Relaxed crystal structures

CaSnF4 (P4/mmm), relaxed in r2SCAN:
{"group": "P4/mmm", "cell": {"a": 3.957, "c": 5.707}, "sites": [["Ca", "1a", 0, 0, 0], ["Sn", "1d", 0.5, 0.5, 0.5], ["F", "4i", 0, 0.5, 0.2344]]}

CaPbF4 (P4/mmm), relaxed in r2SCAN:
{"group": "P4/mmm", "cell": {"a": 3.989, "c": 5.776}, "sites": [["Ca", "1a", 0, 0, 0], ["Pb", "1d", 0.5, 0.5, 0.5], ["F", "4i", 0, 0.5, 0.2307]]}

TlLaF4 (P4/mmm), relaxed in r2SCAN:
{"group": "P4/mmm", "cell": {"a": 4.095, "c": 6.587}, "sites": [["Tl", "1a", 0, 0, 0], ["La", "1d", 0.5, 0.5, 0.5], ["F", "4i", 0, 0.5, 0.2981]]}
